Relaxed crystal structures

In2SeS2 (P-3m1), relaxed in r2SCAN:
{"group": "P-3m1", "cell": {"a": 3.957, "c": 19.495}, "sites": [["S", "2d", "1/3", "2/3", 0.0831], ["In", "2d", "2/3", "1/3", 0.139], ["S", "2d", "2/3", "1/3", 0.2618], ["In", "2c", 0, 0, 0.3441], ["Se", "2d", "1/3", "2/3", 0.4129]]}

In2TeS2 (R-3m), relaxed in r2SCAN:
{"group": "R-3m", "cell": {"a": 3.958, "c": 28.891}, "sites": [["Te", "3a", 0, 0, 0], ["In", "6c", 0, 0, 0.4059], ["S", "6c", 0, 0, 0.2207]]}

In2SeS2 (Cm), relaxed in r2SCAN:
{"group": "Cm", "cell": {"a": 6.821, "b": 3.895, "c": 19.131, "beta": 90.04}, "sites": [["S", "2a", 0, 0, 0], ["In", "2a", 0.3319, 0, 0.0575], ["S", "2a", 0.3359, 0, 0.1831], ["In", "2a", 0.671, 0, 0.2665], ["Se", "2a", 0.0032, 0, 0.3382], ["S", "2a", 0.3379, 0, 0.509], ["In", "2a", 0.6645, 0, 0.5694], ["Se", "2a", 0.0653, 0, 0.6712], ["In", "2a", 0.349, 0, 0.77], ["S", "2a", 0.6791, 0, 0.8318]]}

In3GaSeS5 (P3m1), relaxed in r2SCAN:
{"group": "P3m1", "cell": {"a": 3.818, "c": 18.729}, "sites": [["S", "1a", 0, 0, 0], ["Ga", "1b", "1/3", "2/3", 0.0492], ["S", "1b", "1/3", "2/3", 0.167], ["In", "1c", "2/3", "1/3", 0.2538], ["S", "1a", 0, 0, 0.3202], ["S", "1b", "1/3", "2/3", 0.4923], ["In", "1c", "2/3", "1/3", 0.5567], ["Se", "1a", 0, 0, 0.6595], ["In", "1b", "1/3", "2/3", 0.7596], ["S", "1c", "2/3", "1/3", 0.8257]]}
